Relaxed structures: P63/mmc Sm(0001) on P-62m Pd2Si(0001)

3 cells of Sm(0001) on 1 of Pd2Si(0001), with [01-10] along [11-20]; the film is strained by +2.8% and +2.8% in the plane and −1.7% along its normal. The learned potential PET-MAD placed the film on the substrate, for up to three pairs of terminations. DFT then relaxed up to 6 Å on each side of the interface, with the rest of the substrate held and the rest of the film rigid, and the same atoms of each slab alone.

The interface (Pd24Si12Sm12), relaxed in r2SCAN+rVV10:
48
Lattice="6.4656 0 0 -3.2328 5.5994 0 0 0 35.84" pbc="T T F"
Si 0 0.002 6.509
Pd 2.461 0 6.636
Pd 5.233 2.133 6.636
Pd 2.002 3.471 6.638
Si 3.232 1.868 8.093
Si 0 3.735 8.098
Pd 4.737 0.002 8.288
Pd 0.864 1.499 8.286
Pd -2.368 4.103 8.286
Si 0 0 10.002
Pd 2.554 0 10.016
Pd 5.186 2.211 10.016
Pd 1.955 3.389 10.016
Pd 4.753 0 11.725
Pd 0.856 1.483 11.725
Si 3.233 1.867 11.725
Si 0 3.733 11.725
Pd -2.377 4.116 11.725
Si 0 0 13.47
Pd 2.544 0 13.47
Pd -1.272 2.203 13.47
Pd 1.961 3.396 13.47
Pd 0.855 1.481 15.207
Si 3.232 1.865 15.204
Si -0.001 3.732 15.204
Pd 4.087 4.117 15.208
Pd 1.522 5.598 15.208
Si 0 0 16.971
Pd 5.182 2.218 16.971
Pd 1.952 3.381 16.972
Pd -0.671 5.598 16.971
Si 3.234 1.866 18.638
Si -0.001 3.734 18.638
Pd 4.803 0 18.729
Pd 0.833 1.444 18.723
Pd -2.402 4.16 18.729
Sm 5.356 1.916 20.871
Sm 2.124 3.679 20.87
Sm -1.02 5.597 20.871
Sm 3.229 1.86 23.86
Sm -0.006 3.728 23.86
Sm 3.226 5.591 23.969
Sm 5.379 1.852 26.765
Sm 2.146 3.719 26.765
Sm -1.087 5.585 26.765
Sm 1.068 1.847 29.507
Sm 4.301 3.713 29.507
Sm 1.068 5.58 29.507

The strained slab of P63/mmc Sm(0001) alone (Sm12), relaxed in r2SCAN+rVV10:
12
Lattice="6.4656 0 0 -3.2328 5.5994 0 0 0 21.6" pbc="T T F"
Sm 2.158 0.013 6.512
Sm -1.073 1.88 6.512
Sm 2.157 3.748 6.512
Sm 0.009 0.024 9.281
Sm 3.242 1.891 9.28
Sm 0.009 3.757 9.281
Sm 2.169 0.016 12.216
Sm -1.064 1.882 12.216
Sm 2.169 3.749 12.216
Sm 4.323 0.011 14.958
Sm 1.09 1.877 14.958
Sm -2.143 3.744 14.958

The interface (Pd24Si12Sm12), relaxed in r2SCAN+rVV10:
48
Lattice="6.4656 0 0 -3.2328 5.5994 0 0 0 35.84" pbc="T T F"
Pd 0.886 1.543 6.56
Pd -2.342 4.059 6.559
Pd 1.451 5.595 6.561
Si 3.231 1.868 6.83
Si -0.002 3.733 6.856
Si 0 0 8.183
Pd 2.513 0.008 8.29
Pd 5.2 2.173 8.289
Pd 1.981 3.42 8.292
Pd 4.761 0 10.008
Pd 0.851 1.479 10.007
Pd -2.378 4.123 10.007
Si 3.231 1.868 10.08
Si 0.001 3.735 10.075
Si 0 0 11.747
Pd 2.544 0 11.747
Pd -1.272 2.203 11.747
Pd 1.961 3.396 11.747
Pd 4.753 0 13.493
Pd 0.856 1.483 13.493
Si 3.233 1.867 13.493
Si 0 3.733 13.493
Pd -2.377 4.116 13.493
Pd -1.153 2.256 15.192
Pd 1.856 3.472 15.19
Pd -0.702 5.48 15.187
Si 0.002 0 15.297
Si -0.002 3.736 16.821
Pd 4.654 0.231 16.969
Pd 1.103 1.454 16.974
Pd 3.941 3.917 16.973
Si 3.231 1.871 18.373
Si -0.003 0.006 18.714
Pd -0.891 2.329 18.681
Pd 1.662 3.666 18.674
Pd -0.772 5.209 18.679
Sm 4.349 0.061 20.81
Sm 1.12 1.798 20.813
Sm 4.234 3.731 20.812
Sm 3.243 1.858 23.792
Sm -3.226 5.588 23.805
Sm 0.007 3.732 23.876
Sm 1.094 1.861 26.689
Sm -2.139 3.728 26.689
Sm 1.094 5.594 26.689
Sm -1.067 1.863 29.431
Sm 2.166 3.73 29.431
Sm -1.067 5.596 29.431
